Relaxed surfaces of La6WO12 (R-3)

Miller indices refer to the conventional cell with roughly a = 10.3 Å, c = 9.9 Å. A slab's termination, or an adsorbate's site, needn't be the most stable one. Unless it was free, the lattice is the bulk crystal's, which may come from another functional.

A (21-31) slab (24 La, 48 O and 4 W atoms), relaxed in r2SCAN+rVV10:
76
Lattice="6.7876 0 0 2.9597 13.9575 0 0 0 27.7865" pbc="T T F"
O 6.7 8.132 8.099
O 3.214 9.989 8.199
O 6.445 12.274 8.22
O 3.164 6.189 8.378
La 7.667 10.207 8.743
O 0.564 0.437 8.768
O 2.834 1.873 8.798
La 4.52 8.126 8.845
La 4.734 0.007 8.958
La 4.117 4.274 9.12
La 4.254 11.841 9.099
La 7.856 6.503 9.272
O 6.058 2.581 9.372
W 1.109 2.067 9.479
O 1.566 3.938 9.666
O 5.625 6.006 9.799
O 8.715 12.061 9.857
O 5.527 9.99 10.013
O 8.501 8.554 10.54
O 4.387 0.181 11.218
O 1.192 1.716 11.247
O 4.204 4.142 11.395
O 4.206 12.17 11.507
O 1.428 6.245 11.843
O 3.823 7.679 12.019
La 5.419 2.122 12.091
La 5.674 5.994 12.164
La 8.718 12.272 12.213
W 2.013 8.099 12.344
La 5.121 10.095 12.3
La 2.092 3.91 12.378
La 5.31 13.882 12.615
O 6.848 8.329 12.757
O 2.506 9.873 12.816
O 6.608 3.878 13.052
O 6.585 11.927 13.085
O 3.41 2.019 13.274
O 6.608 0.382 13.508
O 2.153 7.663 14.279
O 5.351 6.026 14.512
O 2.152 4.167 14.735
O 5.135 10.075 14.702
O 9.214 12.129 14.971
O 4.872 13.673 15.029
La 6.41 8.12 15.171
La 6.669 4.134 15.408
W 9.707 13.903 15.443
La 6.599 11.908 15.487
La 3.087 2.05 15.622
La 3.002 9.731 15.574
La 3.342 5.923 15.695
O 4.938 0.366 15.767
O 0.545 1.8 15.944
O 7.514 9.832 16.279
O 4.557 3.903 16.391
O 7.568 6.329 16.54
O 4.374 7.864 16.568
O 3.219 13.448 17.246
O 6.193 12.012 17.773
O 3.006 9.941 17.929
O 3.135 2.039 17.988
O 7.195 4.107 18.121
W 7.651 5.978 18.308
O 2.703 5.463 18.415
La 0.905 1.542 18.515
La 4.644 3.77 18.667
La 7.466 10.161 18.687
La 4.027 8.037 18.828
La 7.201 13.876 18.942
O 5.927 6.171 18.988
O 8.197 7.608 19.019
La 4.053 11.795 19.044
O 5.597 1.856 19.408
O 5.275 9.728 19.566
O 8.506 12.013 19.587
O 5.02 13.871 19.687
